Relaxed crystal structures

Dy2CrGeO8 (I-4m2), relaxed in r2SCAN:
{"group": "I-4m2", "cell": {"a": 7.112, "c": 6.24}, "sites": [["Dy", "2a", 0, 0, 0], ["Dy", "2c", 0, 0.5, 0.25], ["Ge", "2b", 0, 0, 0.5], ["Cr", "2d", 0, 0.5, 0.75], ["O", "8i", 0.186, 0, 0.6864], ["O", "8i", 0.32, 0, 0.0877]]}

Dy2MoSiO8 (I-4m2), relaxed in r2SCAN:
{"group": "I-4m2", "cell": {"a": 7.081, "c": 6.309}, "sites": [["Dy", "2a", 0, 0, 0], ["Dy", "2c", 0, 0.5, 0.25], ["Si", "2b", 0, 0, 0.5], ["Mo", "2d", 0, 0.5, 0.75], ["O", "8i", 0.1799, 0, 0.6666], ["O", "8i", 0.3116, 0, 0.0706]]}

Dy2GeMoO8 (I-4m2), relaxed in r2SCAN:
{"group": "I-4m2", "cell": {"a": 7.15, "c": 6.419}, "sites": [["Dy", "2a", 0, 0, 0], ["Dy", "2c", 0, 0.5, 0.25], ["Ge", "2b", 0, 0, 0.5], ["Mo", "2d", 0, 0.5, 0.75], ["O", "8i", 0.1858, 0, 0.6815], ["O", "8i", 0.3125, 0, 0.0739]]}

BaDy2NiO5 (Immm), relaxed in r2SCAN:
{"group": "Immm", "cell": {"a": 3.758, "b": 5.749, "c": 11.302}, "sites": [["Ni", "2a", 0, 0, 0], ["Ba", "2c", 0.5, 0.5, 0], ["Dy", "4j", 0.5, 0, 0.2024], ["O", "8l", 0, 0.2395, 0.1491], ["O", "2b", 0.5, 0, 0]]}

LaDy3V4O16 (P-4m2), relaxed in r2SCAN:
{"group": "P-4m2", "cell": {"a": 7.207, "c": 6.34}, "sites": [["La", "1a", 0, 0, 0], ["Dy", "1c", 0.5, 0.5, 0.5], ["Dy", "2g", 0, 0.5, 0.2472], ["V", "1d", 0, 0, 0.5], ["V", "1b", 0.5, 0.5, 0], ["V", "2g", 0, 0.5, 0.7439], ["O", "4j", 0.1871, 0, 0.6649], ["O", "4k", 0.6826, 0.5, 0.1732], ["O", "4j", 0.3241, 0, 0.0772], ["O", "4k", 0.8163, 0.5, 0.5727]]}

DyVO4 (I41/amd), relaxed in PBEsol:
{"group": "I4_1/amd", "origin": 2, "cell": {"a": 7.108, "c": 6.229}, "sites": [["Dy", "4a", 0, 0.75, 0.125], ["V", "4b", 0, 0.25, 0.375], ["O", "16h", 0, 0.4345, 0.1997]]}

Dy3ScV4O16 (P-4m2), relaxed in PBEsol:
{"group": "P-4m2", "cell": {"a": 7.032, "c": 6.186}, "sites": [["Sc", "1a", 0, 0, 0], ["Dy", "1c", 0.5, 0.5, 0.5], ["Dy", "2g", 0, 0.5, 0.2534], ["V", "1d", 0, 0, 0.5], ["V", "1b", 0.5, 0.5, 0], ["V", "2g", 0, 0.5, 0.7561], ["O", "4j", 0.1826, 0, 0.6815], ["O", "4k", 0.6857, 0.5, 0.176], ["O", "4j", 0.3078, 0, 0.0735], ["O", "4k", 0.8153, 0.5, 0.5783]]}

DyVO4 (P6222), relaxed in PBEsol:
{"group": "P6_222", "cell": {"a": 7.058, "c": 6.51}, "sites": [["Dy", "3c", 0.5, 0, 0], ["V", "3d", 0.5, 0, 0.5], ["O", "12k", 0.4398, 0.1507, 0.3379]]}

Dy2TeO6 (P321), relaxed in r2SCAN:
{"group": "P321", "cell": {"a": 9.04, "c": 5.19}, "sites": [["Dy", "3e", 0.6167, 0, 0], ["Dy", "3f", 0.2798, 0, 0.5], ["Te", "1a", 0, 0, 0], ["Te", "2d", "1/3", "2/3", 0.4946], ["O", "6g", 0.0753, 0.8762, 0.7886], ["O", "6g", 0.4551, 0.5884, 0.7071], ["O", "6g", 0.2281, 0.7633, 0.2802]]}
